Crystal record: BaSr4Au2O8 (I4/mmm)

This crystal was derived from Ba5Au2O8 (I4/mmm; itself a constructed crystal) by replacing 80% of the Ba by Sr in an ordered pattern.

Method
The geometry is from HSE06 (VASP, 520 eV cutoff) under symmetry constraints. Values from r2SCAN (VASP), the machine-learned potential SevenNet-l3i5+D3(BJ) and PBEsol (Quantum ESPRESSO) follow a separate relaxation.

Computing times, on virtual CPUs of a shared Intel Xeon server
Method | k-points | One run
HSE06 (VASP) | 3×3×3 | not given
PBEsol (Quantum ESPRESSO) | 5×5×5 | 2.9 min on 4 CPUs
r2SCAN (VASP) | 5×5×5 | not given
SevenNet-l3i5+D3(BJ) | n/a | under 1 s on 1 CPU
One run is the wall time to compute the 15-atom cell from scratch, at fixed geometry with those k-points, plus any analysis of its bands, orbitals and charges, which differs between methods. Semilocal runs correct the energies, forces and stresses of HSE06 (VASP) for a coarse k-mesh, and a single run's time leaves them out.

The HSE06 k-mesh is coarse, which can put its gap about 0.05 eV off.

Structure
{"space_group": "I4/mmm (No. 139)", "abc_angstrom": [8.432, 8.432, 6.597], "angles": [90, 90, 90], "sites": [["O", "16n", 0, 0.2614, 0.2435], ["Ba", "2a", 0, 0, 0], ["Sr", "8h", 0.279, 0.279, 0], ["Au", "4d", 0, 0.5, 0.25]]}

Au has 4 O at 2.01 Å.

Stability
At 0 K, SevenNet-l3i5+D3(BJ) finds no imaginary vibration at the zone centre. Its HSE06 energy of mixing from Ba5Au2O8 and Sr5Au2O8 in the I4/mmm structure is −9 meV/atom.

Properties
Band gap (eV): HSE06 gives 3.03, r2SCAN gives 1.75, PBEsol gives 1.39
Formation energy (eV/atom): HSE06 gives −2.008, r2SCAN gives −2.226, SevenNet-l3i5+D3(BJ) gives −2.056, PBEsol gives −2.073
Volume per atom (Å³): HSE06 gives 15.64, r2SCAN gives 15.68, SevenNet-l3i5+D3(BJ) gives 15.75, PBEsol gives 15.33
Bulk modulus (GPa): SevenNet-l3i5+D3(BJ) gives 87
Harmonic-mean electron mass (m_e): r2SCAN gives 0.533
Harmonic-mean hole mass (m_e): r2SCAN gives 1.53

In HSE06 the gap is direct.